Relaxed crystal structures

TiMo3Sn2 (P-3m1), relaxed in r2SCAN:
{"group": "P-3m1", "cell": {"a": 4.628, "c": 5.58}, "sites": [["Ti", "1a", 0, 0, 0], ["Mo", "1b", 0, 0, 0.5], ["Mo", "2d", "1/3", "2/3", 0.3155], ["Sn", "2d", "1/3", "2/3", 0.8082]]}

TiMo3Sn2 (P4/mmm), relaxed in r2SCAN:
{"group": "P4/mmm", "cell": {"a": 3.294, "c": 9.886}, "sites": [["Ti", "1a", 0, 0, 0], ["Sn", "2h", 0.5, 0.5, 0.1892], ["Mo", "2g", 0, 0, 0.3549], ["Mo", "1d", 0.5, 0.5, 0.5]]}

TiMo3Sn2 (P42/mmc), relaxed in r2SCAN:
{"group": "P4_2/mmc", "cell": {"a": 5.189, "c": 15.389}, "sites": [["Ti", "4g", 0, 0, 0.0789], ["Sn", "2e", 0, 0, 0.25], ["Sn", "2c", 0, 0.5, 0], ["Sn", "4i", 0, 0.5, 0.3386], ["Mo", "4k", 0.2544, 0.5, 0.5], ["Mo", "8p", 0.5, 0.2486, 0.3334]]}

TiMo3Sn2 (Pmm2), relaxed in r2SCAN:
{"group": "Pmm2", "cell": {"a": 4.484, "b": 4.484, "c": 83.304}, "sites": [["Ti", "1a", 0, 0, 0], ["Mo", "1d", 0.5, 0.5, 0.0022], ["Mo", "1b", 0, 0.5, 0.0187], ["Mo", "1c", 0.5, 0, 0.0187], ["Mo", "1a", 0, 0, 0.0377], ["Ti", "1d", 0.5, 0.5, 0.0377], ["Mo", "1b", 0, 0.5, 0.0565], ["Mo", "1c", 0.5, 0, 0.0565], ["Ti", "1a", 0, 0, 0.0752], ["Mo", "1d", 0.5, 0.5, 0.0751], ["Mo", "1b", 0, 0.5, 0.094], ["Mo", "1c", 0.5, 0, 0.094], ["Mo", "1a", 0, 0, 0.1127], ["Ti", "1d", 0.5, 0.5, 0.1127], ["Mo", "1b", 0, 0.5, 0.1314], ["Mo", "1c", 0.5, 0, 0.1314], ["Ti", "1a", 0, 0, 0.1501], ["Mo", "1d", 0.5, 0.5, 0.1501], ["Mo", "1b", 0, 0.5, 0.1689], ["Mo", "1c", 0.5, 0, 0.1689], ["Mo", "1a", 0, 0, 0.1876], ["Ti", "1d", 0.5, 0.5, 0.1877], ["Mo", "1b", 0, 0.5, 0.2064], ["Mo", "1c", 0.5, 0, 0.2064], ["Ti", "1a", 0, 0, 0.2251], ["Mo", "1d", 0.5, 0.5, 0.2251], ["Mo", "1b", 0, 0.5, 0.2439], ["Mo", "1c", 0.5, 0, 0.2438], ["Mo", "1a", 0, 0, 0.2626], ["Ti", "1d", 0.5, 0.5, 0.2626], ["Mo", "1b", 0, 0.5, 0.2813], ["Mo", "1c", 0.5, 0, 0.2813], ["Ti", "1a", 0, 0, 0.3001], ["Mo", "1d", 0.5, 0.5, 0.3001], ["Mo", "1b", 0, 0.5, 0.3189], ["Mo", "1c", 0.5, 0, 0.3188], ["Mo", "1a", 0, 0, 0.3376], ["Ti", "1d", 0.5, 0.5, 0.3376], ["Mo", "1b", 0, 0.5, 0.3563], ["Mo", "1c", 0.5, 0, 0.3563], ["Ti", "1a", 0, 0, 0.3751], ["Mo", "1d", 0.5, 0.5, 0.3751], ["Mo", "1b", 0, 0.5, 0.3938], ["Mo", "1c", 0.5, 0, 0.3939], ["Mo", "1a", 0, 0, 0.4125], ["Ti", "1d", 0.5, 0.5, 0.4125], ["Mo", "1b", 0, 0.5, 0.4313], ["Mo", "1c", 0.5, 0, 0.4315], ["Ti", "1a", 0, 0, 0.4501], ["Mo", "1d", 0.5, 0.5, 0.4499], ["Mo", "1b", 0, 0.5, 0.4687], ["Mo", "1c", 0.5, 0, 0.4671], ["Sn", "1a", 0, 0, 0.4909], ["Sn", "1d", 0.5, 0.5, 0.4889], ["Sn", "1c", 0.5, 0, 0.5177], ["Sn", "1d", 0.5, 0.5, 0.5397], ["Sn", "1b", 0, 0.5, 0.5604], ["Sn", "1a", 0, 0, 0.5808], ["Sn", "1c", 0.5, 0, 0.6012], ["Sn", "1d", 0.5, 0.5, 0.6216], ["Sn", "1b", 0, 0.5, 0.6419], ["Sn", "1a", 0, 0, 0.6623], ["Sn", "1c", 0.5, 0, 0.6826], ["Sn", "1d", 0.5, 0.5, 0.703], ["Sn", "1b", 0, 0.5, 0.7233], ["Sn", "1a", 0, 0, 0.7437], ["Sn", "1c", 0.5, 0, 0.764], ["Sn", "1d", 0.5, 0.5, 0.7844], ["Sn", "1b", 0, 0.5, 0.8047], ["Sn", "1a", 0, 0, 0.8251], ["Sn", "1c", 0.5, 0, 0.8454], ["Sn", "1d", 0.5, 0.5, 0.8658], ["Sn", "1b", 0, 0.5, 0.8861], ["Sn", "1a", 0, 0, 0.9066], ["Sn", "1c", 0.5, 0, 0.9272], ["Sn", "1d", 0.5, 0.5, 0.9488], ["Sn", "1b", 0, 0.5, 0.9757], ["Sn", "1c", 0.5, 0, 0.9797]]}

TiMo3Sn2 (P3m1), relaxed in r2SCAN:
{"group": "P3m1", "cell": {"a": 4.492, "c": 97.129}, "sites": [["Ti", "1a", 0, 0, 0], ["Mo", "1b", "1/3", "2/3", 0.0094], ["Mo", "1c", "2/3", "1/3", 0.0169], ["Ti", "1a", 0, 0, 0.0272], ["Mo", "1b", "1/3", "2/3", 0.0363], ["Mo", "1c", "2/3", "1/3", 0.045], ["Mo", "1a", 0, 0, 0.0555], ["Mo", "1b", "1/3", "2/3", 0.0638], ["Ti", "1c", "2/3", "1/3", 0.0734], ["Mo", "1a", 0, 0, 0.0829], ["Mo", "1b", "1/3", "2/3", 0.0914], ["Mo", "1c", "2/3", "1/3", 0.1018], ["Mo", "1a", 0, 0, 0.1102], ["Ti", "1b", "1/3", "2/3", 0.1198], ["Mo", "1c", "2/3", "1/3", 0.1294], ["Mo", "1a", 0, 0, 0.1377], ["Mo", "1b", "1/3", "2/3", 0.1482], ["Mo", "1c", "2/3", "1/3", 0.1567], ["Ti", "1a", 0, 0, 0.166], ["Mo", "1b", "1/3", "2/3", 0.1762], ["Mo", "1c", "2/3", "1/3", 0.1842], ["Ti", "1a", 0, 0, 0.1949], ["Mo", "1b", "1/3", "2/3", 0.2034], ["Mo", "1c", "2/3", "1/3", 0.2128], ["Mo", "1a", 0, 0, 0.2223], ["Ti", "1b", "1/3", "2/3", 0.2308], ["Mo", "1c", "2/3", "1/3", 0.2415], ["Mo", "1a", 0, 0, 0.2495], ["Ti", "1b", "1/3", "2/3", 0.2597], ["Mo", "1c", "2/3", "1/3", 0.269], ["Mo", "1a", 0, 0, 0.2775], ["Mo", "1b", "1/3", "2/3", 0.288], ["Mo", "1c", "2/3", "1/3", 0.2963], ["Ti", "1a", 0, 0, 0.3059], ["Mo", "1b", "1/3", "2/3", 0.3154], ["Mo", "1c", "2/3", "1/3", 0.3239], ["Mo", "1a", 0, 0, 0.3344], ["Mo", "1b", "1/3", "2/3", 0.3428], ["Ti", "1c", "2/3", "1/3", 0.3523], ["Mo", "1a", 0, 0, 0.3619], ["Mo", "1b", "1/3", "2/3", 0.3703], ["Mo", "1c", "2/3", "1/3", 0.3808], ["Mo", "1a", 0, 0, 0.3892], ["Ti", "1b", "1/3", "2/3", 0.3987], ["Mo", "1c", "2/3", "1/3", 0.4083], ["Mo", "1a", 0, 0, 0.4166], ["Mo", "1b", "1/3", "2/3", 0.4271], ["Mo", "1c", "2/3", "1/3", 0.4358], ["Ti", "1a", 0, 0, 0.4449], ["Mo", "1b", "1/3", "2/3", 0.4552], ["Mo", "1c", "2/3", "1/3", 0.4627], ["Ti", "1a", 0, 0, 0.4722], ["Sn", "1b", "1/3", "2/3", 0.4849], ["Sn", "1c", "2/3", "1/3", 0.5007], ["Sn", "1c", "2/3", "1/3", 0.5315], ["Sn", "1a", 0, 0, 0.5425], ["Sn", "1a", 0, 0, 0.5717], ["Sn", "1b", "1/3", "2/3", 0.5824], ["Sn", "1b", "1/3", "2/3", 0.6115], ["Sn", "1c", "2/3", "1/3", 0.6222], ["Sn", "1c", "2/3", "1/3", 0.6513], ["Sn", "1a", 0, 0, 0.6619], ["Sn", "1a", 0, 0, 0.6911], ["Sn", "1b", "1/3", "2/3", 0.7017], ["Sn", "1b", "1/3", "2/3", 0.7308], ["Sn", "1c", "2/3", "1/3", 0.7414], ["Sn", "1c", "2/3", "1/3", 0.7705], ["Sn", "1a", 0, 0, 0.7811], ["Sn", "1a", 0, 0, 0.8103], ["Sn", "1b", "1/3", "2/3", 0.8209], ["Sn", "1b", "1/3", "2/3", 0.85], ["Sn", "1c", "2/3", "1/3", 0.8606], ["Sn", "1c", "2/3", "1/3", 0.8898], ["Sn", "1a", 0, 0, 0.9005], ["Sn", "1a", 0, 0, 0.9297], ["Sn", "1b", "1/3", "2/3", 0.9407], ["Sn", "1b", "1/3", "2/3", 0.9715], ["Sn", "1c", "2/3", "1/3", 0.9873]]}

TiMo3Sn2 (P3m1), relaxed in r2SCAN:
{"group": "P3m1", "cell": {"a": 4.498, "c": 96.049}, "sites": [["Ti", "1a", 0, 0, 0], ["Mo", "1b", "1/3", "2/3", 0.0082], ["Mo", "1c", "2/3", "1/3", 0.0184], ["Mo", "1a", 0, 0, 0.0278], ["Mo", "1b", "1/3", "2/3", 0.0364], ["Ti", "1c", "2/3", "1/3", 0.0463], ["Mo", "1a", 0, 0, 0.0556], ["Mo", "1b", "1/3", "2/3", 0.0642], ["Mo", "1c", "2/3", "1/3", 0.0748], ["Mo", "1a", 0, 0, 0.0833], ["Ti", "1b", "1/3", "2/3", 0.0929], ["Mo", "1c", "2/3", "1/3", 0.1026], ["Mo", "1a", 0, 0, 0.111], ["Mo", "1b", "1/3", "2/3", 0.1217], ["Mo", "1c", "2/3", "1/3", 0.1302], ["Ti", "1a", 0, 0, 0.1398], ["Mo", "1b", "1/3", "2/3", 0.1495], ["Mo", "1c", "2/3", "1/3", 0.158], ["Mo", "1a", 0, 0, 0.1686], ["Mo", "1b", "1/3", "2/3", 0.1771], ["Ti", "1c", "2/3", "1/3", 0.1868], ["Mo", "1a", 0, 0, 0.196], ["Mo", "1b", "1/3", "2/3", 0.2055], ["Mo", "1c", "2/3", "1/3", 0.215], ["Ti", "1a", 0, 0, 0.2242], ["Mo", "1b", "1/3", "2/3", 0.2339], ["Mo", "1c", "2/3", "1/3", 0.2423], ["Mo", "1a", 0, 0, 0.2529], ["Mo", "1b", "1/3", "2/3", 0.2614], ["Ti", "1c", "2/3", "1/3", 0.2711], ["Mo", "1a", 0, 0, 0.2808], ["Mo", "1b", "1/3", "2/3", 0.2893], ["Mo", "1c", "2/3", "1/3", 0.2999], ["Mo", "1a", 0, 0, 0.3084], ["Ti", "1b", "1/3", "2/3", 0.318], ["Mo", "1c", "2/3", "1/3", 0.3277], ["Mo", "1a", 0, 0, 0.3362], ["Mo", "1b", "1/3", "2/3", 0.3468], ["Mo", "1c", "2/3", "1/3", 0.3553], ["Ti", "1a", 0, 0, 0.365], ["Mo", "1b", "1/3", "2/3", 0.3746], ["Mo", "1c", "2/3", "1/3", 0.3831], ["Mo", "1a", 0, 0, 0.3936], ["Mo", "1b", "1/3", "2/3", 0.4022], ["Ti", "1c", "2/3", "1/3", 0.4115], ["Mo", "1a", 0, 0, 0.4214], ["Mo", "1b", "1/3", "2/3", 0.4301], ["Mo", "1c", "2/3", "1/3", 0.4394], ["Mo", "1a", 0, 0, 0.4497], ["Ti", "1b", "1/3", "2/3", 0.4578], ["Sn", "1c", "2/3", "1/3", 0.4684], ["Ti", "1a", 0, 0, 0.4811], ["Sn", "1b", "1/3", "2/3", 0.493], ["Sn", "1b", "1/3", "2/3", 0.5227], ["Sn", "1c", "2/3", "1/3", 0.5334], ["Sn", "1c", "2/3", "1/3", 0.5629], ["Sn", "1a", 0, 0, 0.5736], ["Sn", "1a", 0, 0, 0.6031], ["Sn", "1b", "1/3", "2/3", 0.6138], ["Sn", "1b", "1/3", "2/3", 0.6433], ["Sn", "1c", "2/3", "1/3", 0.654], ["Sn", "1c", "2/3", "1/3", 0.6835], ["Sn", "1a", 0, 0, 0.6941], ["Sn", "1a", 0, 0, 0.7236], ["Sn", "1b", "1/3", "2/3", 0.7343], ["Sn", "1b", "1/3", "2/3", 0.7637], ["Sn", "1c", "2/3", "1/3", 0.7744], ["Sn", "1c", "2/3", "1/3", 0.8039], ["Sn", "1a", 0, 0, 0.8146], ["Sn", "1a", 0, 0, 0.8441], ["Sn", "1b", "1/3", "2/3", 0.8548], ["Sn", "1b", "1/3", "2/3", 0.8843], ["Sn", "1c", "2/3", "1/3", 0.895], ["Sn", "1c", "2/3", "1/3", 0.9245], ["Sn", "1a", 0, 0, 0.9352], ["Sn", "1a", 0, 0, 0.9649], ["Ti", "1b", "1/3", "2/3", 0.9767], ["Sn", "1c", "2/3", "1/3", 0.9894]]}

TiMo3Sn2 (P4/mbm), relaxed in r2SCAN:
{"group": "P4/mbm", "cell": {"a": 6.382, "c": 16.724}, "sites": [["Sn", "4g", 0.1658, 0.6658, 0], ["Ti", "4e", 0, 0, 0.102], ["Sn", "8k", 0.2518, 0.7518, 0.2105], ["Mo", "4e", 0, 0, 0.318], ["Mo", "4f", 0, 0.5, 0.3203], ["Mo", "8k", 0.25, 0.75, 0.4052], ["Ti", "2b", 0, 0, 0.5], ["Mo", "2c", 0, 0.5, 0.5]]}

TiSn2 (I4/mcm), relaxed in r2SCAN:
{"group": "I4/mcm", "cell": {"a": 6.919, "c": 5.842}, "sites": [["Ti", "4a", 0, 0, 0.25], ["Sn", "8h", 0.2001, 0.7001, 0]]}

TiMo3Sn2 (P3m1), relaxed in r2SCAN:
{"group": "P3m1", "cell": {"a": 4.454, "c": 90.248}, "sites": [["Ti", "1a", 0, 0, 0], ["Mo", "1b", "1/3", "2/3", 0.0096], ["Mo", "1c", "2/3", "1/3", 0.0207], ["Mo", "1a", 0, 0, 0.0307], ["Mo", "1b", "1/3", "2/3", 0.0401], ["Ti", "1c", "2/3", "1/3", 0.0506], ["Mo", "1a", 0, 0, 0.0608], ["Mo", "1b", "1/3", "2/3", 0.07], ["Mo", "1c", "2/3", "1/3", 0.0813], ["Mo", "1a", 0, 0, 0.0905], ["Ti", "1b", "1/3", "2/3", 0.1008], ["Mo", "1c", "2/3", "1/3", 0.1113], ["Mo", "1a", 0, 0, 0.1203], ["Mo", "1b", "1/3", "2/3", 0.1318], ["Mo", "1c", "2/3", "1/3", 0.1409], ["Ti", "1a", 0, 0, 0.1513], ["Mo", "1b", "1/3", "2/3", 0.1617], ["Mo", "1c", "2/3", "1/3", 0.1709], ["Mo", "1a", 0, 0, 0.1823], ["Mo", "1b", "1/3", "2/3", 0.1913], ["Ti", "1c", "2/3", "1/3", 0.2018], ["Mo", "1a", 0, 0, 0.2117], ["Mo", "1b", "1/3", "2/3", 0.2219], ["Mo", "1c", "2/3", "1/3", 0.2322], ["Ti", "1a", 0, 0, 0.242], ["Mo", "1b", "1/3", "2/3", 0.2525], ["Mo", "1c", "2/3", "1/3", 0.2616], ["Mo", "1a", 0, 0, 0.273], ["Mo", "1b", "1/3", "2/3", 0.2821], ["Ti", "1c", "2/3", "1/3", 0.2925], ["Mo", "1a", 0, 0, 0.3029], ["Mo", "1b", "1/3", "2/3", 0.3121], ["Mo", "1c", "2/3", "1/3", 0.3235], ["Mo", "1a", 0, 0, 0.3326], ["Ti", "1b", "1/3", "2/3", 0.343], ["Mo", "1c", "2/3", "1/3", 0.3534], ["Mo", "1a", 0, 0, 0.3626], ["Mo", "1b", "1/3", "2/3", 0.374], ["Mo", "1c", "2/3", "1/3", 0.3831], ["Ti", "1a", 0, 0, 0.3935], ["Mo", "1b", "1/3", "2/3", 0.4038], ["Mo", "1c", "2/3", "1/3", 0.413], ["Mo", "1a", 0, 0, 0.4244], ["Mo", "1b", "1/3", "2/3", 0.4335], ["Ti", "1c", "2/3", "1/3", 0.4437], ["Mo", "1a", 0, 0, 0.4542], ["Mo", "1b", "1/3", "2/3", 0.4636], ["Mo", "1c", "2/3", "1/3", 0.4737], ["Mo", "1a", 0, 0, 0.4847], ["Ti", "1b", "1/3", "2/3", 0.4942], ["Sn", "1c", "2/3", "1/3", 0.5046], ["Ti", "1a", 0, 0, 0.5167], ["Sn", "1b", "1/3", "2/3", 0.5305], ["Sn", "1a", 0, 0, 0.5489], ["Sn", "1c", "2/3", "1/3", 0.5682], ["Sn", "1b", "1/3", "2/3", 0.5872], ["Sn", "1a", 0, 0, 0.6058], ["Sn", "1c", "2/3", "1/3", 0.6242], ["Sn", "1b", "1/3", "2/3", 0.6435], ["Sn", "1a", 0, 0, 0.6621], ["Sn", "1b", "1/3", "2/3", 0.6811], ["Sn", "1c", "2/3", "1/3", 0.7005], ["Sn", "1a", 0, 0, 0.7184], ["Sn", "1b", "1/3", "2/3", 0.7376], ["Sn", "1c", "2/3", "1/3", 0.7566], ["Sn", "1a", 0, 0, 0.7746], ["Sn", "1b", "1/3", "2/3", 0.7943], ["Sn", "1c", "2/3", "1/3", 0.8128], ["Sn", "1b", "1/3", "2/3", 0.8319], ["Sn", "1a", 0, 0, 0.8513], ["Sn", "1c", "2/3", "1/3", 0.8691], ["Sn", "1b", "1/3", "2/3", 0.8885], ["Sn", "1a", 0, 0, 0.9072], ["Sn", "1c", "2/3", "1/3", 0.9256], ["Sn", "1b", "1/3", "2/3", 0.9456], ["Sn", "1a", 0, 0, 0.9637], ["Ti", "1b", "1/3", "2/3", 0.9778], ["Sn", "1c", "2/3", "1/3", 0.9897]]}

TiMo3Sn2 (P3m1), relaxed in r2SCAN:
{"group": "P3m1", "cell": {"a": 4.511, "c": 94.572}, "sites": [["Ti", "1a", 0, 0, 0], ["Mo", "1b", "1/3", "2/3", 0.0097], ["Mo", "1c", "2/3", "1/3", 0.0206], ["Mo", "1a", 0, 0, 0.0297], ["Mo", "1b", "1/3", "2/3", 0.0384], ["Ti", "1c", "2/3", "1/3", 0.0485], ["Mo", "1a", 0, 0, 0.0579], ["Mo", "1b", "1/3", "2/3", 0.0665], ["Mo", "1c", "2/3", "1/3", 0.0774], ["Mo", "1a", 0, 0, 0.0859], ["Ti", "1b", "1/3", "2/3", 0.0956], ["Mo", "1c", "2/3", "1/3", 0.1055], ["Mo", "1a", 0, 0, 0.114], ["Mo", "1b", "1/3", "2/3", 0.1248], ["Mo", "1c", "2/3", "1/3", 0.1334], ["Ti", "1a", 0, 0, 0.1432], ["Mo", "1b", "1/3", "2/3", 0.153], ["Mo", "1c", "2/3", "1/3", 0.1616], ["Mo", "1a", 0, 0, 0.1724], ["Mo", "1b", "1/3", "2/3", 0.1809], ["Ti", "1c", "2/3", "1/3", 0.1907], ["Mo", "1a", 0, 0, 0.2001], ["Mo", "1b", "1/3", "2/3", 0.2097], ["Mo", "1c", "2/3", "1/3", 0.2193], ["Ti", "1a", 0, 0, 0.2287], ["Mo", "1b", "1/3", "2/3", 0.2384], ["Mo", "1c", "2/3", "1/3", 0.247], ["Mo", "1a", 0, 0, 0.2578], ["Mo", "1b", "1/3", "2/3", 0.2663], ["Ti", "1c", "2/3", "1/3", 0.2762], ["Mo", "1a", 0, 0, 0.2859], ["Mo", "1b", "1/3", "2/3", 0.2946], ["Mo", "1c", "2/3", "1/3", 0.3053], ["Mo", "1a", 0, 0, 0.3139], ["Ti", "1b", "1/3", "2/3", 0.3237], ["Mo", "1c", "2/3", "1/3", 0.3335], ["Mo", "1a", 0, 0, 0.3421], ["Mo", "1b", "1/3", "2/3", 0.3529], ["Mo", "1c", "2/3", "1/3", 0.3614], ["Ti", "1a", 0, 0, 0.3712], ["Mo", "1b", "1/3", "2/3", 0.3809], ["Mo", "1c", "2/3", "1/3", 0.3895], ["Mo", "1a", 0, 0, 0.4003], ["Mo", "1b", "1/3", "2/3", 0.4089], ["Ti", "1c", "2/3", "1/3", 0.4184], ["Mo", "1a", 0, 0, 0.4285], ["Mo", "1b", "1/3", "2/3", 0.4372], ["Mo", "1c", "2/3", "1/3", 0.4463], ["Mo", "1a", 0, 0, 0.4571], ["Ti", "1b", "1/3", "2/3", 0.4669], ["Sn", "1c", "2/3", "1/3", 0.4754], ["Ti", "1a", 0, 0, 0.4857], ["Sn", "1b", "1/3", "2/3", 0.5006], ["Sn", "1a", 0, 0, 0.515], ["Sn", "1a", 0, 0, 0.5448], ["Sn", "1b", "1/3", "2/3", 0.5555], ["Sn", "1b", "1/3", "2/3", 0.5855], ["Sn", "1c", "2/3", "1/3", 0.5962], ["Sn", "1c", "2/3", "1/3", 0.6263], ["Sn", "1a", 0, 0, 0.637], ["Sn", "1a", 0, 0, 0.667], ["Sn", "1b", "1/3", "2/3", 0.6777], ["Sn", "1b", "1/3", "2/3", 0.7077], ["Sn", "1c", "2/3", "1/3", 0.7184], ["Sn", "1c", "2/3", "1/3", 0.7484], ["Sn", "1a", 0, 0, 0.7592], ["Sn", "1a", 0, 0, 0.7891], ["Sn", "1b", "1/3", "2/3", 0.7999], ["Sn", "1b", "1/3", "2/3", 0.8299], ["Sn", "1c", "2/3", "1/3", 0.8406], ["Sn", "1c", "2/3", "1/3", 0.8706], ["Sn", "1a", 0, 0, 0.8814], ["Sn", "1a", 0, 0, 0.9114], ["Sn", "1b", "1/3", "2/3", 0.9221], ["Sn", "1b", "1/3", "2/3", 0.9519], ["Sn", "1a", 0, 0, 0.9663], ["Ti", "1b", "1/3", "2/3", 0.9812], ["Sn", "1c", "2/3", "1/3", 0.9915]]}

TiMo3Sn2 (P3m1), relaxed in r2SCAN:
{"group": "P3m1", "cell": {"a": 4.525, "c": 92.879}, "sites": [["Ti", "1a", 0, 0, 0], ["Mo", "1b", "1/3", "2/3", 0.0082], ["Mo", "1c", "2/3", "1/3", 0.0192], ["Mo", "1a", 0, 0, 0.0286], ["Mo", "1b", "1/3", "2/3", 0.0374], ["Ti", "1c", "2/3", "1/3", 0.0477], ["Mo", "1a", 0, 0, 0.0573], ["Mo", "1b", "1/3", "2/3", 0.066], ["Mo", "1c", "2/3", "1/3", 0.0769], ["Mo", "1a", 0, 0, 0.0857], ["Ti", "1b", "1/3", "2/3", 0.0956], ["Mo", "1c", "2/3", "1/3", 0.1055], ["Mo", "1a", 0, 0, 0.1144], ["Mo", "1b", "1/3", "2/3", 0.1248], ["Mo", "1c", "2/3", "1/3", 0.1338], ["Mo", "1a", 0, 0, 0.1442], ["Mo", "1b", "1/3", "2/3", 0.1531], ["Ti", "1c", "2/3", "1/3", 0.163], ["Mo", "1a", 0, 0, 0.1727], ["Mo", "1b", "1/3", "2/3", 0.182], ["Mo", "1c", "2/3", "1/3", 0.1919], ["Mo", "1a", 0, 0, 0.2016], ["Mo", "1b", "1/3", "2/3", 0.2109], ["Ti", "1c", "2/3", "1/3", 0.2207], ["Mo", "1a", 0, 0, 0.2306], ["Mo", "1b", "1/3", "2/3", 0.2395], ["Mo", "1c", "2/3", "1/3", 0.25], ["Mo", "1a", 0, 0, 0.2589], ["Mo", "1b", "1/3", "2/3", 0.2692], ["Mo", "1c", "2/3", "1/3", 0.2783], ["Ti", "1a", 0, 0, 0.2881], ["Mo", "1b", "1/3", "2/3", 0.2981], ["Mo", "1c", "2/3", "1/3", 0.3071], ["Mo", "1a", 0, 0, 0.3174], ["Mo", "1b", "1/3", "2/3", 0.3264], ["Mo", "1c", "2/3", "1/3", 0.3368], ["Mo", "1a", 0, 0, 0.3457], ["Ti", "1b", "1/3", "2/3", 0.3556], ["Mo", "1c", "2/3", "1/3", 0.3655], ["Mo", "1a", 0, 0, 0.3743], ["Mo", "1b", "1/3", "2/3", 0.3852], ["Mo", "1c", "2/3", "1/3", 0.3939], ["Ti", "1a", 0, 0, 0.4035], ["Mo", "1b", "1/3", "2/3", 0.4137], ["Mo", "1c", "2/3", "1/3", 0.4226], ["Mo", "1a", 0, 0, 0.432], ["Mo", "1b", "1/3", "2/3", 0.4429], ["Ti", "1c", "2/3", "1/3", 0.4512], ["Sn", "1a", 0, 0, 0.4614], ["Ti", "1b", "1/3", "2/3", 0.4756], ["Sn", "1c", "2/3", "1/3", 0.4847], ["Ti", "1a", 0, 0, 0.4929], ["Sn", "1b", "1/3", "2/3", 0.5099], ["Sn", "1a", 0, 0, 0.5241], ["Sn", "1a", 0, 0, 0.5547], ["Sn", "1b", "1/3", "2/3", 0.5655], ["Sn", "1b", "1/3", "2/3", 0.5961], ["Sn", "1c", "2/3", "1/3", 0.6069], ["Sn", "1c", "2/3", "1/3", 0.6375], ["Sn", "1a", 0, 0, 0.6483], ["Sn", "1a", 0, 0, 0.6789], ["Sn", "1b", "1/3", "2/3", 0.6897], ["Sn", "1b", "1/3", "2/3", 0.7202], ["Sn", "1c", "2/3", "1/3", 0.7311], ["Sn", "1c", "2/3", "1/3", 0.7616], ["Sn", "1a", 0, 0, 0.7724], ["Sn", "1a", 0, 0, 0.8029], ["Sn", "1b", "1/3", "2/3", 0.8138], ["Sn", "1b", "1/3", "2/3", 0.8445], ["Sn", "1a", 0, 0, 0.8554], ["Sn", "1a", 0, 0, 0.886], ["Sn", "1c", "2/3", "1/3", 0.8967], ["Sn", "1c", "2/3", "1/3", 0.9271], ["Sn", "1b", "1/3", "2/3", 0.9413], ["Ti", "1c", "2/3", "1/3", 0.9584], ["Sn", "1a", 0, 0, 0.9665], ["Ti", "1b", "1/3", "2/3", 0.9756], ["Sn", "1c", "2/3", "1/3", 0.9898]]}

TiMo3Sn2 (C2/m), relaxed in r2SCAN:
{"group": "C2/m", "cell": {"a": 93.426, "b": 3.146, "c": 6.324, "beta": 91.94}, "sites": [["Ti", "4i", 0.0002, 0, 0.2501], ["Ti", "4i", 0.0706, 0, 0.7857], ["Ti", "4i", 0.1407, 0, 0.3202], ["Ti", "4i", 0.1408, 0, 0.8202], ["Mo", "4i", 0.1738, 0, 0.3368], ["Mo", "4i", 0.1738, 0, 0.8368], ["Mo", "4i", 0.2076, 0, 0.3538], ["Mo", "4i", 0.2076, 0, 0.8538], ["Mo", "4i", 0.2414, 0, 0.3707], ["Mo", "4i", 0.2414, 0, 0.8707], ["Mo", "4i", 0.2751, 0, 0.3876], ["Mo", "4i", 0.2751, 0, 0.8876], ["Mo", "4i", 0.3087, 0, 0.4044], ["Mo", "4i", 0.3087, 0, 0.9044], ["Mo", "4i", 0.3423, 0, 0.4213], ["Mo", "4i", 0.3423, 0, 0.9212], ["Sn", "4i", 0.3796, 0, 0.4386], ["Sn", "4i", 0.3796, 0, 0.9412], ["Sn", "4i", 0.4107, 0, 0.4756], ["Sn", "4i", 0.4107, 0, 0.9345], ["Sn", "4i", 0.4481, 0, 0.4945], ["Sn", "4i", 0.4481, 0, 0.9529], ["Sn", "4i", 0.4792, 0, 0.4864], ["Sn", "4i", 0.4792, 0, 0.9927]]}

Ti3Sn8 (Pmmm), relaxed in r2SCAN:
{"group": "Pmmm", "cell": {"a": 3.108, "b": 6.315, "c": 13.211}, "sites": [["Ti", "1a", 0, 0, 0], ["Ti", "1e", 0, 0.5, 0], ["Ti", "1c", 0, 0, 0.5], ["Sn", "4v", 0.5, 0.2482, 0.1478], ["Sn", "4v", 0.5, 0.2702, 0.3673]]}

Ti3Sn8 (Pmmm), relaxed in r2SCAN:
{"group": "Pmmm", "cell": {"a": 3.043, "b": 6.297, "c": 14.313}, "sites": [["Ti", "2o", 0.5, 0.2466, 0], ["Ti", "1c", 0, 0, 0.5], ["Sn", "2q", 0, 0, 0.1508], ["Sn", "2r", 0, 0.5, 0.1458], ["Sn", "4v", 0.5, 0.2767, 0.3858]]}
